Relaxed crystal structures

InGa3Se4 (R3m), relaxed in r2SCAN+rVV10:
{"group": "R3m", "cell": {"a": 7.661, "c": 24.305}, "sites": [["In", "3a", 0, 0, 0.0564], ["In", "3a", 0, 0, 0.9452], ["Ga", "9b", 0.4962, 0.5038, 0.0512], ["Ga", "9b", 0.4963, 0.5037, 0.9501], ["Se", "9b", 0.1767, 0.8233, 0.103], ["Se", "9b", 0.1764, 0.8236, 0.8982], ["Se", "3a", 0, 0, 0.761], ["Se", "3a", 0, 0, 0.574]]}

In3AlSe4 (R3m), relaxed in r2SCAN+rVV10:
{"group": "R3m", "cell": {"a": 7.909, "c": 25.113}, "sites": [["Al", "3a", 0, 0, 0.0518], ["Al", "3a", 0, 0, 0.9467], ["In", "9b", 0.5037, 0.4963, 0.0543], ["In", "9b", 0.5039, 0.4961, 0.9441], ["Se", "9b", 0.1568, 0.8432, 0.1004], ["Se", "9b", 0.1571, 0.8429, 0.8982], ["Se", "3a", 0, 0, 0.7758], ["Se", "3a", 0, 0, 0.5553]]}

InGa2Se3 (Cm), relaxed in r2SCAN+rVV10:
{"group": "Cm", "cell": {"a": 6.676, "b": 11.555, "c": 8.437, "beta": 105.2}, "sites": [["In", "2a", 0.0555, 0, 0.1665], ["In", "2a", 0.9443, 0, 0.8316], ["Ga", "4b", 0.0523, 0.3337, 0.1517], ["Ga", "4b", 0.9522, 0.3339, 0.8497], ["Se", "2a", 0.743, 0, 0.3031], ["Se", "2a", 0.5404, 0, 0.6978], ["Se", "4b", 0.2805, 0.1793, 0.3001], ["Se", "4b", 0.0827, 0.1799, 0.7002]]}

InGa3Se4 (Pm), relaxed in r2SCAN+rVV10:
{"group": "Pm", "cell": {"a": 6.623, "b": 7.661, "c": 8.423, "beta": 105.61}, "sites": [["In", "1a", 0.0557, 0, 0.167], ["In", "1a", 0.9405, 0, 0.8316], ["Ga", "1b", 0.0598, 0.5, 0.1505], ["Ga", "1b", 0.9567, 0.5, 0.849], ["Ga", "2c", 0.5469, 0.2503, 0.1511], ["Ga", "2c", 0.4435, 0.2502, 0.8485], ["Se", "1a", 0.7437, 0, 0.3042], ["Se", "1a", 0.5342, 0, 0.6956], ["Se", "1b", 0.7682, 0.5, 0.2815], ["Se", "1b", 0.5762, 0.5, 0.7182], ["Se", "2c", 0.2812, 0.2671, 0.3063], ["Se", "2c", 0.0712, 0.2671, 0.6925]]}
